Relaxed point defects in IrBi3O9Ga2 (P-3)

Each is one defect in a periodic cell, named by the atoms that it adds and removes. Nearby atoms may have rearranged, and its site needn't be the most stable one. Unless it was free, the lattice is the bulk crystal's, which may come from another functional.

One Ga vacancy (Bi24Ga15Ir8O72, charge -3), loosely relaxed in r2SCAN+rVV10:
119
Lattice="10.37 0 0 5.185 8.9807 0 0 0 18.7765" pbc="T T T"
Ir 5.184 2.988 0.079
Ir 2.589 1.478 0.231
Ir 7.786 1.507 0.221
Ir 5.17 5.98 0.23
Ir 10.367 5.989 0.175
Ir 10.358 2.988 0.264
Ir 7.77 7.495 0.281
Ir 12.985 7.483 0.265
O 4.32 1.604 1.273
O 6.811 2.924 1.287
O 4.43 4.422 1.296
O 7.102 0.01 1.442
O 1.647 2.833 1.435
O 9.714 4.521 1.413
O 6.812 6.124 1.437
O 11.981 6.141 1.383
O 9.432 7.287 1.416
O 1.99 0.022 1.549
O 9.358 1.714 1.505
O 4.216 7.239 1.526
Bi 7.806 4.472 2.395
Bi 12.952 4.516 2.384
Bi 10.358 8.96 2.387
Bi 5.205 8.973 2.85
Bi 2.783 1.594 4.071
Bi 7.631 1.568 4.091
Bi 5.159 5.779 4.071
Bi 10.392 5.991 4.181
O 11.143 1.599 4.628
O 6.206 7.518 4.583
O 13.809 8.83 4.713
O 8.716 3.079 5.137
O 6.193 4.245 5.129
O 11.338 4.356 5.105
O 8.492 5.967 5.076
O 11.318 7.627 5.121
O 8.701 8.876 5.133
O 5.795 1.485 5.166
O 3.593 3.234 5.162
O 13.744 6.006 5.212
Ga 7.615 7.543 6.034
Ga 10.404 2.816 6.059
Ga 13.107 7.597 6.12
Ga 7.808 4.482 6.229
Ga 5.19 2.989 6.305
Ga 12.954 4.512 6.274
Ga 10.357 8.953 6.259
O 12.033 3.014 7.135
O 6.947 6.029 7.074
O 12.094 8.905 7.174
O 9.44 4.382 7.254
O 12.205 5.98 7.284
O 9.427 7.582 7.253
O 4.469 1.479 7.383
O 9.735 1.644 7.399
O 6.848 3.14 7.378
O 4.239 4.352 7.403
O 6.912 8.705 7.359
O 14.41 7.595 7.519
Bi 2.501 1.398 8.209
Bi 7.887 1.477 8.229
Bi 10.349 5.985 8.217
Bi 5.186 6.073 8.239
Bi 5.177 2.997 10.274
Bi 10.377 3.01 10.289
Bi 7.781 7.482 10.297
Bi 12.941 7.495 10.274
O 3.511 0.131 11.303
O 8.701 0.118 11.307
O 0.923 1.393 11.316
O 6.111 1.386 11.311
O 3.315 3 11.308
O 8.505 2.992 11.298
O 6.11 4.611 11.31
O 11.304 4.629 11.318
O 3.53 5.885 11.29
O 8.708 5.865 11.323
O 5.918 7.491 11.314
O 11.073 7.491 11.319
Ga 5.177 0.005 12.37
Ga 10.362 0.007 12.368
Ga 2.586 1.509 12.387
Ga 7.769 1.5 12.381
Ga 7.773 4.491 12.37
Ga 12.961 4.505 12.364
Ga 5.182 5.992 12.38
Ga 10.365 5.996 12.394
O 1.646 0.136 13.476
O 6.831 0.131 13.48
O 4.245 1.377 13.477
O 9.425 1.373 13.477
O 1.869 3.007 13.48
O 7.055 3.001 13.474
O 4.239 4.624 13.471
O 9.432 4.611 13.48
O 6.835 5.863 13.484
O 12.031 5.878 13.48
O 4.464 7.491 13.472
O 9.631 7.494 13.484
Bi 5.179 3.003 14.449
Bi 10.366 2.991 14.458
Bi 7.759 7.493 14.459
Bi 12.966 7.498 14.456
Bi 2.597 4.497 16.799
Bi 7.78 4.488 16.795
Bi 10.35 8.976 16.797
Bi 5.189 8.975 16.85
O 6.192 1.647 17.671
O 3.506 2.782 17.691
O 5.839 4.538 17.674
O 11.283 1.619 17.846
O 8.722 2.871 17.816
O 11.077 4.464 17.768
O 8.677 6.14 17.788
O 13.894 6.124 17.814
O 11.339 7.375 17.788
O 8.479 8.965 17.818
O 13.695 8.972 17.837
O 6.12 7.377 17.868

One Ir vacancy (Bi24Ga16Ir7O72, charge -1, atomic moments summing to 1.9 μB), loosely relaxed in r2SCAN+rVV10:
119
Lattice="10.37 0 0 5.185 8.9807 0 0 0 18.7765" pbc="T T T"
Ir 2.529 1.526 0.014
Ir 7.833 1.527 0.01
Ir 5.177 2.977 0.011
Ir 5.177 5.983 -0.001
Ir 7.794 7.476 0.002
O 6.853 2.863 1.143
O 12.026 6.094 1.104
O 7.07 8.974 1.141
O 7.053 0.023 1.192
O 4.227 1.591 1.172
O 4.45 4.475 1.181
O 6.857 6.095 1.156
O 9.45 7.323 1.198
O 14.611 7.373 1.166
O 9.776 4.615 1.335
O 9.253 1.652 1.362
O 1.723 2.677 1.389
Bi 10.341 0.071 2.149
Bi 7.87 4.479 2.148
Bi 12.904 4.429 2.158
Bi 10.363 8.968 2.182
Bi 2.592 1.482 4.198
Bi 7.768 1.501 4.198
Bi 5.184 5.982 4.18
Bi 10.385 5.989 4.201
O 5.892 1.49 5.199
O 11.093 1.49 5.192
O 3.516 3.115 5.192
O 8.709 3.116 5.191
O 6.116 4.376 5.201
O 11.309 4.367 5.195
O 8.509 5.974 5.194
O 13.698 5.983 5.203
O 6.113 7.593 5.2
O 11.311 7.62 5.2
O 8.725 8.842 5.199
O 13.903 8.866 5.194
Ga 5.179 2.99 6.254
Ga 10.37 2.99 6.253
Ga 2.594 4.49 6.282
Ga 7.776 4.488 6.281
Ga 7.781 7.477 6.255
Ga 12.966 7.487 6.257
Ga 5.187 8.976 6.28
Ga 10.37 8.978 6.294
O 4.465 1.5 7.371
O 9.662 1.499 7.364
O 6.832 3.118 7.358
O 12.016 3.123 7.364
O 4.247 4.35 7.369
O 9.432 4.348 7.366
O 7.07 5.989 7.368
O 12.249 5.991 7.362
O 9.429 7.603 7.372
O 14.61 7.614 7.368
O 6.844 8.845 7.359
O 12.031 8.85 7.373
Bi 2.584 1.496 8.326
Bi 7.783 1.502 8.326
Bi 5.186 5.983 8.324
Bi 10.373 5.975 8.328
Bi 5.186 2.978 10.443
Bi 10.37 2.993 10.448
Bi 7.793 7.494 10.444
Bi 12.951 7.497 10.443
O 3.535 0.139 11.419
O 8.71 0.138 11.41
O 0.95 1.37 11.405
O 6.13 1.364 11.422
O 3.308 2.984 11.406
O 8.49 2.985 11.404
O 6.125 4.622 11.38
O 11.303 4.63 11.398
O 3.533 5.861 11.379
O 8.726 5.864 11.407
O 5.901 7.486 11.381
O 11.08 7.485 11.418
Ga 0.004 0.004 12.477
Ga 5.186 0.002 12.504
Ga 2.594 1.498 12.523
Ga 7.778 1.498 12.524
Ga 7.779 4.488 12.474
Ga 12.959 4.493 12.47
Ga 5.186 5.99 12.475
Ga 10.371 5.989 12.519
O 4.246 4.622 13.543
O 6.84 5.86 13.546
O 4.469 7.485 13.547
O 1.658 0.107 13.569
O 6.844 0.117 13.595
O 4.256 1.38 13.596
O 9.445 1.376 13.576
O 1.865 3.004 13.568
O 7.043 3.004 13.569
O 9.432 4.607 13.568
O 12.042 5.871 13.565
O 9.642 7.488 13.592
Bi 5.173 3.03 14.562
Bi 10.371 2.999 14.578
Bi 7.76 7.458 14.566
Bi 12.992 7.477 14.564
Bi 5.178 0.012 16.607
Bi 0.06 0.064 16.638
Bi 7.8 4.399 16.642
Bi 12.885 4.505 16.63
O 10.982 4.61 17.441
O 1.058 1.655 17.501
O 8.691 2.745 17.516
O 3.296 0.027 17.598
O 8.516 0.023 17.627
O 6.148 1.624 17.594
O 5.873 4.47 17.606
O 8.71 6.097 17.614
O 13.891 6.155 17.59
O 6.143 7.35 17.614
O 11.271 7.366 17.624
O 3.497 2.885 17.653
Ir 10.363 5.917 18.764
Ir 12.953 7.507 18.774

One Ir vacancy (Bi24Ga16Ir7O72, charge -2, atomic moments summing to 1 μB), loosely relaxed in r2SCAN+rVV10:
119
Lattice="10.37 0 0 5.185 8.9807 0 0 0 18.7765" pbc="T T T"
Ir 2.533 1.521 0.009
Ir 7.838 1.534 0.004
Ir 5.176 2.973 0.018
Ir 7.795 7.484 0.006
O 6.852 2.867 1.147
O 12.019 6.1 1.118
O 7.056 0.021 1.17
O 4.223 1.597 1.189
O 4.458 4.48 1.186
O 6.847 6.117 1.174
O 9.438 7.32 1.225
O 14.605 7.364 1.17
O 7.083 8.978 1.161
O 9.261 1.643 1.364
O 1.724 2.672 1.405
O 9.764 4.629 1.38
Bi 10.341 0.062 2.143
Bi 12.901 4.425 2.147
Bi 7.86 4.494 2.156
Bi 10.371 8.969 2.169
Bi 2.592 1.48 4.182
Bi 7.77 1.503 4.182
Bi 5.184 5.981 4.173
Bi 10.386 5.988 4.183
O 5.901 1.492 5.206
O 11.098 1.49 5.198
O 3.514 3.107 5.199
O 8.708 3.11 5.198
O 6.113 4.38 5.209
O 11.306 4.368 5.201
O 8.515 5.973 5.202
O 13.703 5.983 5.209
O 6.112 7.587 5.206
O 11.311 7.616 5.206
O 8.724 8.844 5.205
O 13.9 8.871 5.201
Ga 5.18 2.989 6.252
Ga 10.371 2.989 6.251
Ga 2.593 4.488 6.277
Ga 7.777 4.487 6.278
Ga 7.784 7.475 6.252
Ga 12.966 7.487 6.254
Ga 5.187 8.975 6.275
Ga 10.371 8.977 6.288
O 4.471 1.498 7.377
O 9.667 1.498 7.37
O 6.831 3.122 7.364
O 12.014 3.126 7.371
O 4.244 4.346 7.374
O 9.43 4.343 7.373
O 7.075 5.988 7.374
O 12.254 5.99 7.366
O 9.428 7.607 7.379
O 14.609 7.617 7.373
O 6.842 8.839 7.364
O 12.029 8.846 7.381
Bi 2.585 1.494 8.322
Bi 7.784 1.502 8.323
Bi 5.186 5.983 8.32
Bi 10.374 5.975 8.324
Bi 5.184 2.98 10.44
Bi 10.369 2.994 10.447
Bi 7.791 7.493 10.439
Bi 12.952 7.498 10.441
O 3.536 0.143 11.41
O 8.712 0.142 11.405
O 0.95 1.367 11.398
O 6.131 1.362 11.414
O 3.303 2.986 11.4
O 8.485 2.987 11.4
O 6.126 4.626 11.375
O 11.304 4.634 11.392
O 3.534 5.858 11.374
O 8.726 5.861 11.402
O 5.897 7.487 11.377
O 11.074 7.485 11.41
Ga 0.003 0.006 12.482
Ga 5.185 0.003 12.505
Ga 2.592 1.499 12.524
Ga 7.777 1.499 12.528
Ga 7.778 4.489 12.48
Ga 12.958 4.494 12.474
Ga 5.185 5.99 12.479
Ga 10.369 5.99 12.521
O 4.249 4.617 13.538
O 6.841 5.866 13.542
O 4.461 7.485 13.542
O 1.662 0.103 13.561
O 6.845 0.113 13.585
O 4.257 1.387 13.586
O 9.447 1.385 13.572
O 1.855 3.004 13.559
O 7.033 3.004 13.562
O 9.435 4.603 13.564
O 12.044 5.88 13.555
O 9.635 7.489 13.583
Bi 5.169 3.028 14.582
Bi 10.371 3.002 14.601
Bi 7.76 7.46 14.583
Bi 12.99 7.478 14.582
Bi 5.183 0.003 16.621
Bi 0.061 0.053 16.64
Bi 12.875 4.503 16.632
Bi 7.804 4.413 16.655
O 10.983 4.606 17.431
O 1.046 1.645 17.492
O 8.695 2.753 17.494
O 3.281 0.02 17.565
O 8.51 0.02 17.624
O 6.149 1.629 17.589
O 5.873 4.464 17.613
O 8.72 6.119 17.604
O 13.902 6.147 17.576
O 6.156 7.339 17.601
O 11.289 7.342 17.594
O 3.498 2.879 17.651
Ir 10.359 5.923 18.773
Ir 5.18 5.984 18.773
Ir 12.955 7.496 18.765

One Bi vacancy (Bi23Ga16Ir8O72, charge -3), loosely relaxed in r2SCAN+rVV10:
119
Lattice="10.37 0 0 5.185 8.9807 0 0 0 18.7765" pbc="T T T"
O 1.892 0.002 1.146
O 4.248 1.649 1.127
O 9.427 1.634 1.141
O 6.837 2.851 1.143
O 4.485 4.49 1.138
O 6.835 6.127 1.125
O 12.018 6.124 1.131
O 4.242 7.343 1.133
O 9.415 7.344 1.134
O 12.27 8.968 1.138
O 1.65 2.853 1.152
O 9.668 4.491 1.153
Bi 5.187 0.002 2.115
Bi 2.595 4.491 2.143
Bi 7.776 4.492 2.145
Bi 5.185 8.979 2.145
Bi 2.701 1.446 4.515
Bi 7.685 1.421 4.509
Bi 5.186 5.985 4.512
Bi 10.356 6.1 4.514
O 11.122 1.466 5.311
O 8.675 3.102 5.307
O 11.316 4.403 5.311
O 3.543 3.132 5.444
O 6.101 4.338 5.448
O 8.475 5.987 5.444
O 6.154 7.601 5.449
O 13.909 8.83 5.445
O 5.858 1.459 5.535
O 13.674 6.013 5.452
O 11.302 7.665 5.536
O 8.77 8.827 5.536
Ga 10.37 2.99 6.362
Ga 7.749 4.462 6.527
Ga 12.954 4.523 6.529
Ga 5.222 8.966 6.53
Ga 5.169 2.952 6.616
Ga 7.819 7.485 6.616
Ga 12.94 7.514 6.617
Ga 10.371 8.978 6.802
O 9.764 1.519 7.496
O 11.945 3.203 7.499
O 9.399 4.25 7.495
O 6.862 3.104 7.626
O 4.241 4.367 7.62
O 7.056 5.974 7.619
O 12.223 5.972 7.629
O 14.629 7.609 7.622
O 6.843 8.876 7.629
O 4.4 1.529 7.738
O 9.438 7.529 7.737
O 12.091 8.894 7.738
Bi 5.185 5.983 8.64
Bi 8.045 1.617 8.718
Bi 2.353 1.663 8.721
Bi 10.345 5.689 8.718
Bi 5.381 2.935 10.282
Bi 12.813 7.346 10.282
Bi 7.735 7.679 10.281
O 1.192 1.021 10.895
O 8.058 2.949 10.897
O 11.487 5.016 10.901
O 8.64 0.064 11.153
O 3.408 2.96 11.157
O 8.7 5.957 11.157
O 6.044 4.677 11.296
O 3.625 5.899 11.29
O 5.895 7.386 11.294
O 3.621 0.08 11.422
O 6.035 1.315 11.423
O 11.085 7.587 11.427
Ga 0.02 0.029 12.074
Ga 7.792 4.461 12.078
Ga 12.933 4.494 12.078
Ga 2.566 1.483 12.207
Ga 7.776 1.526 12.211
Ga 10.397 5.973 12.212
Ga 5.186 5.989 12.444
Ga 5.185 0.001 12.538
O 9.484 1.423 13.131
O 1.803 3.012 13.129
O 9.453 4.546 13.132
O 1.587 0.187 13.397
O 7.145 3.025 13.403
O 12.011 5.774 13.404
O 4.193 4.603 13.462
O 6.881 5.823 13.465
O 4.48 7.541 13.459
O 6.881 0.171 13.575
O 4.192 1.383 13.578
O 9.667 7.428 13.575
Bi 10.371 2.993 14.145
Bi 5.258 3.03 14.356
Bi 12.958 7.404 14.358
Bi 7.707 7.535 14.356
Bi 5.185 0.001 16.486
Bi 10.363 0.016 16.496
Bi 7.794 4.489 16.494
Bi 12.95 4.477 16.494
O 3.293 0.011 17.505
O 8.474 -0.001 17.503
O 6.135 1.634 17.509
O 11.314 1.642 17.518
O 3.537 2.859 17.521
O 8.721 2.856 17.528
O 5.896 4.497 17.493
O 11.065 4.492 17.512
O 3.535 6.117 17.497
O 8.719 6.134 17.507
O 11.304 7.344 17.52
O 6.118 7.353 17.509
Ir 2.593 1.501 18.713
Ir 7.779 1.492 18.712
Ir 5.195 2.999 18.705
Ir 10.371 2.996 18.723
Ir 5.184 5.986 18.701
Ir 10.363 5.987 18.712
Ir 7.773 7.492 18.704
Ir 12.963 7.477 18.704

One interstitial O atom (Bi24Ga16Ir8O73, charge -2), loosely relaxed in r2SCAN+rVV10:
121
Lattice="10.37 0 0 5.185 8.9807 0 0 0 18.7765" pbc="T T T"
Ir 10.422 2.999 -0.001
Ir 10.451 5.961 0.129
Ir 13.023 7.432 0.115
O 4.616 1.092 0.186
O 6.893 2.914 0.895
O 1.913 0.053 0.967
O 1.798 2.764 0.998
O 4.588 4.347 0.951
O 7.166 0.068 1.17
O 9.43 1.63 1.154
O 6.904 6.166 1.177
O 9.411 7.349 1.211
O 9.736 4.442 1.312
O 12.113 6.051 1.303
O 4.332 7.284 1.281
Bi 0.109 0.028 2.106
Bi 5.131 0.235 2.075
Bi 7.755 4.434 2.102
Bi 2.896 4.133 2.183
O 4.045 2.159 2.686
Bi 2.564 1.486 4.285
Bi 7.737 1.5 4.339
Bi 5.124 6.013 4.322
Bi 10.364 6.013 4.274
O 8.626 3.139 5.333
O 6.049 4.403 5.328
O 11.245 4.412 5.344
O 8.472 5.994 5.281
O 13.655 5.985 5.347
O 6.062 7.639 5.299
O 11.27 7.604 5.333
O 8.739 8.855 5.286
O 13.837 8.865 5.337
O 5.921 1.501 5.395
O 10.94 1.536 5.376
O 3.428 3.084 5.402
Ga 7.748 7.508 6.325
Ga 5.158 0.001 6.415
Ga 10.31 0.05 6.416
Ga 5.124 3.008 6.378
Ga 10.297 3.008 6.394
Ga 7.721 4.52 6.389
Ga 12.898 4.489 6.426
Ga 12.92 7.487 6.393
O 4.452 1.507 7.519
O 6.76 3.183 7.511
O 4.192 4.36 7.518
O 9.368 4.372 7.498
O 7.032 6.03 7.457
O 12.223 6.004 7.518
O 9.368 7.628 7.487
O 14.575 7.634 7.493
O 11.977 8.823 7.533
O 6.81 8.864 7.456
O 9.575 1.525 7.579
O 11.933 3.164 7.551
Bi 2.547 1.509 8.424
Bi 5.161 6.001 8.427
Bi 10.319 6.003 8.436
Bi 7.675 1.528 8.47
Bi 5.159 3.018 10.436
Bi 10.371 3.001 10.419
Bi 7.751 7.507 10.434
Bi 12.968 7.496 10.427
O 3.513 0.153 11.398
O 8.709 0.155 11.397
O 0.939 1.38 11.414
O 6.116 1.393 11.396
O 3.283 3 11.406
O 8.484 3.002 11.379
O 6.106 4.645 11.394
O 11.302 4.641 11.391
O 3.534 5.871 11.409
O 8.711 5.876 11.379
O 5.88 7.493 11.414
O 11.073 7.497 11.373
Ga 5.179 0.019 12.462
Ga 10.361 0.012 12.485
Ga 2.585 1.509 12.521
Ga 7.773 1.519 12.495
Ga 7.768 4.505 12.459
Ga 12.957 4.506 12.48
Ga 5.174 5.995 12.528
Ga 10.363 6.004 12.482
O 6.832 0.139 13.544
O 9.427 4.631 13.545
O 9.647 7.504 13.54
O 1.647 0.132 13.585
O 4.251 1.377 13.571
O 9.434 1.386 13.573
O 1.866 3.016 13.578
O 7.068 3.014 13.556
O 4.235 4.614 13.581
O 6.845 5.873 13.561
O 12.018 5.886 13.556
O 4.448 7.504 13.583
Bi 5.198 2.986 14.573
Bi 10.359 3.017 14.552
Bi 7.795 7.494 14.561
Bi 12.931 7.511 14.558
Bi 2.612 4.518 16.579
Bi 7.854 4.517 16.553
Bi 5.219 8.979 16.556
Bi 10.433 8.939 16.726
O 3.678 2.685 17.144
O 6.408 1.755 17.191
O 8.303 8.858 17.235
O 5.889 4.613 17.426
O 11.285 1.75 17.462
O 8.815 2.878 17.512
O 3.561 6.079 17.648
O 8.821 6.052 17.627
O 6.151 7.354 17.551
O 13.745 8.87 17.576
O 11.158 4.502 17.653
O 11.383 7.299 17.709
Ir 2.664 1.432 18.432
Ir 5.3 2.935 18.399
Ir 7.86 1.476 18.638
Ir 7.832 7.469 18.695
Ir 5.244 5.984 18.75

One interstitial Ga atom (Bi24Ga17Ir8O72, charge +3), loosely relaxed in r2SCAN+rVV10:
121
Lattice="10.37 0 0 5.185 8.9807 0 0 0 18.7765" pbc="T T T"
Ga 0.007 0.008 0.002
Ir 2.584 1.478 0
Ir 7.806 1.498 0.016
Ir 5.194 3.001 0.018
Ir 10.393 2.977 0.011
O 9.561 1.431 1.117
O 6.827 6.138 1.147
O 14.733 7.571 1.11
O 6.827 8.974 1.11
O 7.116 0.006 1.211
O 4.246 1.622 1.175
O 1.658 2.828 1.196
O 6.851 2.851 1.201
O 4.481 4.515 1.182
O 9.738 4.49 1.19
O 12.007 6.181 1.163
O 9.393 7.31 1.171
Bi 7.812 4.53 2.132
Bi 12.932 4.512 2.137
Bi 10.382 8.942 2.14
Bi 15.535 8.975 2.936
Bi 2.742 1.544 4.121
Bi 7.644 1.604 4.122
Bi 5.173 5.82 4.126
Bi 10.364 5.978 4.145
O 11.091 1.432 4.915
O 6.075 7.627 4.926
O 13.945 8.881 4.904
O 8.7 3.139 5.103
O 3.569 3.168 5.143
O 11.321 4.344 5.09
O 8.474 5.972 5.101
O 13.676 5.957 5.093
O 11.31 7.621 5.088
O 8.739 8.847 5.104
O 5.831 1.494 5.151
O 6.153 4.286 5.152
Ga 10.363 2.995 6.133
Ga 7.786 7.477 6.139
Ga 12.959 7.469 6.124
Ga 12.95 4.488 6.234
Ga 5.187 8.974 6.186
Ga 10.369 8.958 6.241
Ga 5.182 2.983 6.284
Ga 7.786 4.49 6.25
O 9.665 1.49 7.182
O 12.017 3.05 7.207
O 7.005 6.016 7.219
O 14.606 7.618 7.179
O 6.832 8.833 7.192
O 12.082 8.869 7.208
O 4.456 1.477 7.334
O 6.852 3.106 7.333
O 4.24 4.368 7.329
O 9.449 4.355 7.281
O 12.239 5.995 7.266
O 9.424 7.587 7.277
Bi 2.556 1.456 8.232
Bi 7.825 1.474 8.23
Bi 5.162 6.029 8.228
Bi 10.376 5.979 8.26
Bi 10.386 2.948 10.543
Bi 5.179 2.999 10.514
Bi 7.726 7.502 10.543
Bi 12.996 7.522 10.546
O 11.311 4.609 11.442
O 8.7 5.87 11.44
O 11.096 7.499 11.439
O 6.13 1.39 11.495
O 3.315 2.983 11.504
O 6.103 4.624 11.496
O 3.47 0.108 11.563
O 8.721 0.144 11.585
O 0.945 1.361 11.592
O 8.545 2.961 11.555
O 3.536 5.928 11.567
O 5.887 7.488 11.592
Ga 5.184 0.019 12.53
Ga 2.602 4.489 12.535
Ga 7.766 4.488 12.526
Ga 10.369 5.993 12.488
Ga 10.367 0.004 12.59
Ga 2.593 1.509 12.647
Ga 7.767 1.501 12.636
Ga 5.19 5.984 12.644
O 9.401 4.689 13.621
O 11.983 5.808 13.627
O 9.722 7.483 13.622
O 6.813 0.131 13.669
O 4.244 1.357 13.683
O 1.879 3.022 13.678
O 7.078 3.006 13.674
O 4.231 4.635 13.683
O 6.854 5.841 13.674
O 9.477 1.353 13.849
O 1.609 0.099 13.862
O 4.463 7.547 13.862
Bi 5.188 3 14.628
Bi 10.384 3.159 14.648
Bi 7.907 7.384 14.65
Bi 12.809 7.433 14.649
Bi 0.012 0.007 15.846
Bi 5.181 0.052 16.631
Bi 2.633 4.482 16.633
Bi 7.752 4.465 16.638
O 3.266 0.006 17.565
O 6.172 1.683 17.6
O 3.559 2.814 17.607
O 8.735 2.857 17.626
O 5.825 4.507 17.58
O 11.085 4.479 17.589
O 8.714 6.142 17.57
O 13.908 6.171 17.57
O 11.322 7.372 17.592
O 8.742 0.021 17.662
O 0.831 1.423 17.666
O 6.002 7.565 17.657
Ir 5.17 6.019 18.761
Ir 10.372 5.994 18.751
Ir 7.758 7.495 18.757
Ir 12.981 7.517 18.771

One interstitial Ga atom (Bi24Ga17Ir8O72, charge +1), loosely relaxed in r2SCAN+rVV10:
121
Lattice="10.37 0 0 5.185 8.9807 0 0 0 18.7765" pbc="T T T"
O 4.245 1.6 0.998
O 6.854 2.869 0.996
O 4.439 4.485 1.005
O 1.92 0.008 1.127
O 7.1 0.006 1.1
O 9.396 1.634 1.085
O 1.631 2.802 1.117
O 6.805 6.129 1.1
O 12.019 6.139 1.132
O 4.247 7.316 1.095
O 9.714 4.473 1.174
O 9.401 7.301 1.173
Bi 15.55 8.977 2.043
Bi 5.192 0.015 2.057
Bi 2.596 4.462 2.06
Bi 7.756 4.473 2.059
Ga 5.205 2.991 3.869
Bi 2.488 1.417 4.28
Bi 7.893 1.424 4.28
Bi 10.366 5.976 4.279
Bi 5.172 6.102 4.283
O 11.33 4.345 5.248
O 11.297 7.627 5.248
O 11.033 1.466 5.303
O 5.934 1.584 5.268
O 3.603 3.036 5.264
O 8.697 3.092 5.283
O 6.019 4.337 5.282
O 8.474 5.955 5.252
O 13.695 5.973 5.288
O 6.131 7.65 5.307
O 13.938 8.801 5.308
O 8.703 8.86 5.286
Ga 10.37 2.995 6.351
Ga 7.782 4.474 6.366
Ga 12.956 4.491 6.364
Ga 7.784 7.46 6.358
Ga 12.944 7.469 6.358
Ga 10.356 8.963 6.363
Ga 5.182 8.968 6.45
Ga 5.18 2.986 6.611
O 12.048 3.085 7.39
O 9.443 4.357 7.424
O 7.028 5.964 7.404
O 12.224 5.984 7.424
O 9.428 7.585 7.423
O 12.025 8.875 7.397
O 4.475 1.451 7.502
O 9.657 1.505 7.482
O 6.86 3.137 7.506
O 4.202 4.359 7.509
O 14.593 7.596 7.487
O 6.848 8.825 7.487
Bi 10.363 5.976 8.421
Bi 2.563 1.487 8.46
Bi 7.786 1.463 8.46
Bi 5.194 5.998 8.464
Bi 5.181 2.991 10.47
Bi 10.362 3.002 10.464
Bi 7.782 7.477 10.464
Bi 12.948 7.474 10.463
O 3.524 0.142 11.4
O 8.704 0.137 11.397
O 0.943 1.367 11.397
O 6.13 1.363 11.411
O 3.294 2.984 11.407
O 8.477 2.982 11.405
O 6.116 4.629 11.41
O 11.303 4.633 11.408
O 8.722 5.848 11.411
O 3.539 5.851 11.402
O 5.889 7.471 11.396
O 11.067 7.475 11.409
Ga 5.178 0 12.483
Ga 2.587 1.496 12.52
Ga 7.771 1.494 12.524
Ga 7.771 4.486 12.486
Ga 12.958 4.488 12.483
Ga 5.18 5.985 12.522
Ga 10.364 5.985 12.523
Ga 15.549 8.979 12.466
O 1.639 0.121 13.567
O 6.827 0.122 13.579
O 4.246 1.361 13.585
O 9.435 1.359 13.576
O 1.868 2.998 13.576
O 7.056 2.999 13.587
O 4.233 4.614 13.582
O 9.421 4.609 13.579
O 6.839 5.855 13.581
O 12.026 5.855 13.579
O 4.462 7.493 13.571
O 9.643 7.49 13.576
Bi 5.176 2.992 14.567
Bi 10.363 2.987 14.557
Bi 7.768 7.487 14.554
Bi 12.959 7.484 14.556
Bi 7.786 4.503 16.501
Bi 12.938 4.492 16.503
Bi 5.181 8.966 16.498
Bi 10.366 8.951 16.504
O 6.149 1.65 17.418
O 3.518 2.818 17.445
O 5.849 4.499 17.419
O 11.279 1.647 17.479
O 8.735 2.849 17.472
O 11.061 4.498 17.518
O 8.724 6.121 17.53
O 13.905 6.146 17.461
O 6.158 7.349 17.497
O 11.298 7.328 17.534
O 13.638 8.944 17.455
O 8.459 8.962 17.471
Ir 7.778 1.486 18.632
Ir 5.178 2.986 18.614
Ir 5.18 5.985 18.645
Ir 2.574 1.481 18.652
Ir 10.36 2.993 18.699
Ir 10.364 5.977 18.73
Ir 7.784 7.481 18.71
Ir 12.962 7.472 18.69
